Relaxed crystal structures

La6In2B (Fm-3m), relaxed in r2SCAN:
{"group": "Fm-3m", "cell": {"a": 10.417}, "sites": [["In", "8c", 0.25, 0.25, 0.25], ["La", "24e", 0.2485, 0, 0], ["B", "4a", 0, 0, 0]]}

W2Re6B (P-3m1), relaxed in r2SCAN:
{"group": "P-3m1", "cell": {"a": 2.848, "c": 18.055}, "sites": [["B", "1a", 0, 0, 0], ["W", "2d", "1/3", "2/3", 0.0742], ["Re", "2d", "1/3", "2/3", 0.8007], ["Re", "2d", "1/3", "2/3", 0.3182], ["Re", "2d", "1/3", "2/3", 0.5595]]}

Re8B (P-3m1), no spin, relaxed in r2SCAN:
{"group": "P-3m1", "cell": {"a": 2.793, "c": 18.351}, "sites": [["B", "1a", 0, 0, 0], ["Re", "2d", "1/3", "2/3", 0.0782], ["Re", "2d", "1/3", "2/3", 0.7999], ["Re", "2d", "1/3", "2/3", 0.3187], ["Re", "2d", "1/3", "2/3", 0.5596]]}

Ir6Zn2B (Fm-3m), relaxed in r2SCAN:
{"group": "Fm-3m", "cell": {"a": 7.887}, "sites": [["Zn", "8c", 0.25, 0.25, 0.25], ["Ir", "24e", 0.2599, 0, 0], ["B", "4a", 0, 0, 0]]}

Zr2Ru6B (Fm-3m), relaxed in PBEsol:
{"group": "Fm-3m", "cell": {"a": 7.977}, "sites": [["Zr", "8c", 0.25, 0.25, 0.25], ["Ru", "24e", 0.2618, 0, 0], ["B", "4a", 0, 0, 0]]}

Ti2Nb6B (Cmcm), relaxed in PBEsol:
{"group": "Cmcm", "cell": {"a": 3.268, "b": 54.624, "c": 3.181}, "sites": [["B", "4c", 0, 0.4913, 0.25], ["Ti", "4c", 0, 0.0225, 0.25], ["Nb", "4c", 0, 0.4453, 0.25], ["Nb", "4c", 0, 0.0841, 0.25], ["Nb", "4c", 0, 0.3853, 0.25], ["Nb", "4c", 0, 0.1446, 0.25], ["Ti", "4c", 0, 0.3254, 0.25], ["Nb", "4c", 0, 0.2049, 0.25], ["Nb", "4c", 0, 0.2652, 0.25]]}

Ta2Nb6B (Cmcm), relaxed in r2SCAN:
{"group": "Cmcm", "cell": {"a": 3.297, "b": 55.468, "c": 3.243}, "sites": [["B", "4c", 0, 0.4905, 0.25], ["Ta", "4c", 0, 0.023, 0.25], ["Ta", "4c", 0, 0.4451, 0.25], ["Nb", "4c", 0, 0.0843, 0.25], ["Nb", "4c", 0, 0.3856, 0.25], ["Nb", "4c", 0, 0.1448, 0.25], ["Nb", "4c", 0, 0.3253, 0.25], ["Nb", "4c", 0, 0.2048, 0.25], ["Nb", "4c", 0, 0.265, 0.25]]}
